Relaxed surfaces of TbCuSeS (P21/c)

Miller indices refer to the conventional cell with roughly a = 6.4 Å, b = 7.2 Å, c = 7.0 Å, beta = 96.6°. A slab's termination, or an adsorbate's site, needn't be the most stable one. Unless it was free, the lattice is the bulk crystal's, which may come from another functional.

A (11-1) slab (12 Cu, 12 S, 12 Se and 12 Tb atoms), relaxed in r2SCAN:
48
Lattice="8.9557 0 0 -4 8.6943 0 0 0 27.0075" pbc="T T F"
Se 0.416 5.799 7.467
S 4.309 4.792 8.15
Se 7.16 2.697 8.532
S 2.309 0.071 8.647
Cu 0.37 7.798 8.57
Tb -2.25 5.933 8.815
Cu 0.112 4.006 8.912
Tb 4.272 2.314 9.235
Tb 2.41 5.844 9.753
Tb 0.071 1.043 9.926
S 1.782 3.176 10.114
Se 1.741 8.678 10.246
S 4.781 7.093 10.644
Cu -0.789 8.09 10.746
Cu 6.996 3.389 10.855
Se -0.748 5.645 11.217
Se 4.673 3.325 11.815
Cu 5.886 5.514 11.885
Cu 4.64 0.9 12.244
S -0.778 1.998 12.286
Se 2.178 0.377 12.698
S 2.293 5.942 12.804
Tb 1.66 3.285 12.876
Tb 4.115 8.005 13.212
Tb -0.115 6.963 13.796
Tb 6.34 2.988 14.132
S 5.707 0.331 14.204
Se 5.822 5.895 14.31
S -0.178 4.275 14.721
Cu 3.36 5.373 14.763
Cu 2.114 0.759 15.122
Se 3.327 2.947 15.192
Se -0.208 0.628 15.791
Cu 1.005 2.884 16.153
Cu 4.789 6.877 16.262
S -0.781 7.874 16.364
Se 2.259 6.289 16.762
S 6.218 3.097 16.894
Tb -1.026 5.229 17.081
Tb 5.59 0.429 17.254
Tb 3.728 3.959 17.772
Cu 7.888 2.267 18.096
Tb 1.294 0.34 18.193
S 5.691 6.202 18.36
Cu 3.63 7.169 18.437
Se 0.84 3.576 18.476
S 3.691 1.481 18.858
Se 7.584 0.474 19.541

A (110) slab (12 Cu, 12 S, 12 Se and 12 Tb atoms), relaxed in r2SCAN:
48
Lattice="6.98 0 0 0.6216 9.5501 0 0 0 29.5352" pbc="T T F"
Se 5.657 7.664 7.612
Tb 5.786 1.054 8.621
S 3.814 3.01 8.928
Se 2.087 9.375 8.861
Cu 7.447 7.682 9.103
S 0.291 3.195 9.288
Tb 5.49 5.235 9.276
Cu 4.057 8.115 9.287
Cu 3.143 1.136 10.171
S 0.42 6.292 10.841
S 3.807 6.535 10.912
Tb 2.257 4.16 10.972
Se 5.289 0.177 11.117
Cu 6.687 2.185 11.284
Tb 1.904 8.475 11.688
Se 1.938 1.666 12.306
Se 5.087 3.74 12.434
Tb 5.708 6.539 13.075
Cu 0.277 3.17 13.538
Se 1.597 5.182 13.743
Tb 4.76 1.15 13.791
S 3.744 8.379 13.818
S 7.247 8.63 14.027
Cu 3.766 4.202 14.415
Cu 3.214 6.568 15.12
S 6.713 2.141 15.508
Tb 1.599 0.071 15.744
S 3.236 2.392 15.717
Se 5.383 5.588 15.792
Cu 6.703 7.6 15.997
Tb 1.272 4.232 16.46
Se 1.893 7.031 17.101
Se 5.042 9.105 17.229
Tb 5.076 2.295 17.847
Cu 7.273 8.586 18.251
Se 1.069 1.043 18.418
S 3.173 4.236 18.623
Tb 4.723 6.61 18.563
S 6.56 4.479 18.694
Cu 3.216 0.084 19.364
Cu 2.923 2.656 20.248
S 6.689 7.576 20.248
Tb 1.49 5.536 20.259
Cu 6.513 3.089 20.432
S 3.166 7.76 20.607
Se 4.893 1.395 20.674
Tb 0.572 0.167 20.915
Se 1.323 3.107 21.923

A (011) slab (12 Cu, 12 S, 12 Se and 12 Tb atoms), relaxed in r2SCAN:
48
Lattice="6.3373 0 0 -0.6846 9.9841 0 0 0 29.195" pbc="T T F"
Se 0.205 9.761 7.645
S 3.885 1.599 8.139
S 2.796 6.542 8.219
Cu 6.079 1.623 8.558
Tb 4.331 4.227 8.583
Cu 0.977 7.829 8.681
Tb 4.149 8.891 8.855
Se 0.751 3.717 8.966
Se 5.604 6.789 10.143
Tb 2.216 1.363 10.306
Tb 1.926 5.964 10.855
S 3.646 3.706 11.023
S 2.319 8.764 10.965
Cu 5.935 3.277 11.05
Se 5.853 0.683 11.254
Cu 0.103 8.65 11.537
Cu 5.523 6.553 12.631
Se 0.473 4.519 12.98
Cu 0.496 1.999 13.093
S 2.694 1.411 13.228
S 3.321 6.391 13.226
Tb 3.728 9.172 13.374
Tb 4.101 3.765 13.797
Se 0.11 8.371 14.069
Se 5.543 1.613 15.126
Tb 1.552 6.219 15.398
Tb 1.925 0.812 15.821
S 2.332 3.593 15.969
S 2.959 8.573 15.967
Cu 5.157 7.985 16.102
Se 5.18 5.465 16.215
Cu 0.129 3.431 16.564
Cu 5.55 1.334 17.658
Se -0.2 9.301 17.941
Cu -0.282 6.707 18.145
S 3.333 1.22 18.23
S 2.007 6.278 18.172
Tb 3.727 4.02 18.34
Tb 3.437 8.621 18.889
Se 0.049 3.195 19.052
Se 4.902 6.267 20.229
Tb 1.504 1.093 20.34
Cu 4.676 2.155 20.514
Tb 1.321 5.757 20.612
Cu -0.427 8.361 20.637
S 2.857 3.442 20.976
S 1.767 8.385 21.056
Se 5.448 0.224 21.55

A (100) slab (8 Cu, 8 S, 8 Se and 8 Tb atoms), relaxed in r2SCAN:
32
Lattice="6.98 0 0 0 7.1715 0 0 0 29.3151" pbc="T T F"
Se 4.901 4.021 7.887
Se 1.411 6.736 7.887
Cu 6.672 5.346 8.692
Cu 3.182 5.412 8.692
Tb 1.401 0.104 10.488
Tb 4.891 3.482 10.488
S 6.722 5.296 11.07
S 3.232 5.462 11.07
S 3.179 1.715 11.847
S 6.669 1.871 11.847
Tb 1.594 3.873 12.629
Tb 5.084 6.884 12.629
Cu 2.61 1.121 14.029
Cu 6.1 2.465 14.029
Se 4.478 4.408 14.068
Se 0.988 6.35 14.068
Se 4.749 0.822 15.247
Se 1.259 2.764 15.247
Cu 6.617 4.707 15.286
Cu 3.127 6.05 15.286
Tb 0.653 0.287 16.686
Tb 4.143 3.298 16.686
S 6.048 5.3 17.469
S 2.558 5.457 17.469
S 2.505 1.71 18.245
S 5.995 1.876 18.245
Tb 0.846 3.69 18.827
Tb 4.336 7.068 18.827
Cu 2.555 1.76 20.623
Cu 6.045 1.826 20.623
Se 4.326 0.435 21.428
Se 0.836 3.151 21.428
